Relaxed surfaces of IrAl3 (P63/mmc)

Miller indices refer to the conventional cell with roughly a = 4.3 Å, c = 7.7 Å. A slab's termination, or an adsorbate's site, needn't be the most stable one. Unless it was free, the lattice is the bulk crystal's, which may come from another functional.

A (11-20) slab (24 Al and 8 Ir atoms), relaxed in RPBE:
32
Lattice="7.4825 0 0 0 7.8386 0 0 0 20.8" pbc="T T F"
Al 0.064 1.96 7.032
Al 7.419 5.879 7.032
Al 4.956 0.625 7.066
Al 4.956 3.295 7.066
Al 2.526 4.544 7.066
Al 2.526 7.214 7.066
Ir 2.571 1.96 7.322
Ir 4.912 5.879 7.322
Al 1.286 0.606 9.259
Ir 6.369 1.96 9.345
Al 1.286 3.313 9.259
Al 6.196 4.525 9.259
Ir 1.113 5.879 9.345
Al 6.196 7.232 9.259
Al 3.872 1.96 9.351
Al 3.611 5.879 9.351
Al 0.13 1.96 11.449
Al 7.352 5.879 11.449
Al 5.027 0.606 11.541
Ir 2.628 1.96 11.455
Al 5.027 3.313 11.541
Al 2.455 4.525 11.541
Ir 4.854 5.879 11.455
Al 2.455 7.232 11.541
Ir 6.312 1.96 13.478
Ir 1.171 5.879 13.478
Al 1.215 0.625 13.734
Al 1.215 3.295 13.734
Al 6.268 4.544 13.734
Al 6.268 7.214 13.734
Al 3.805 1.96 13.768
Al 3.677 5.879 13.768

A (11-20) slab with CO added as an adsorbate (24 Al, 1 C, 8 Ir and 1 O atoms), relaxed in RPBE with the first 16 atoms held:
34
Lattice="7.4825 0 0 0 7.8386 0 0 0 20.8" pbc="T T F"
Al 4.956 0.625 5.816
Al 0.064 1.96 5.782
Al 4.956 3.295 5.816
Al 2.526 4.544 5.816
Al 7.419 5.879 5.782
Al 2.526 7.214 5.816
Ir 2.571 1.96 6.072
Ir 4.912 5.879 6.072
Al 1.286 0.606 8.009
Al 1.286 3.313 8.009
Al 6.196 4.525 8.009
Al 6.196 7.232 8.009
Al 3.872 1.96 8.101
Ir 6.369 1.96 8.095
Ir 1.113 5.879 8.095
Al 3.611 5.879 8.101
Ir 2.617 1.959 10.198
Ir 4.855 5.879 10.212
Al 7.353 5.882 10.182
Al 5.008 0.613 10.273
Al 0.085 1.964 10.273
Al 5.005 3.307 10.273
Al 2.431 4.529 10.264
Al 2.432 7.229 10.257
Ir 1.142 5.882 12.226
Al 6.295 4.568 12.429
Al 6.293 7.195 12.44
Al 1.311 0.609 12.51
Al 3.745 1.962 12.492
Al 1.307 3.317 12.523
Al 3.648 5.892 12.493
Ir 6.285 1.963 12.551
C 6.311 1.965 14.455
O 6.338 1.966 15.618
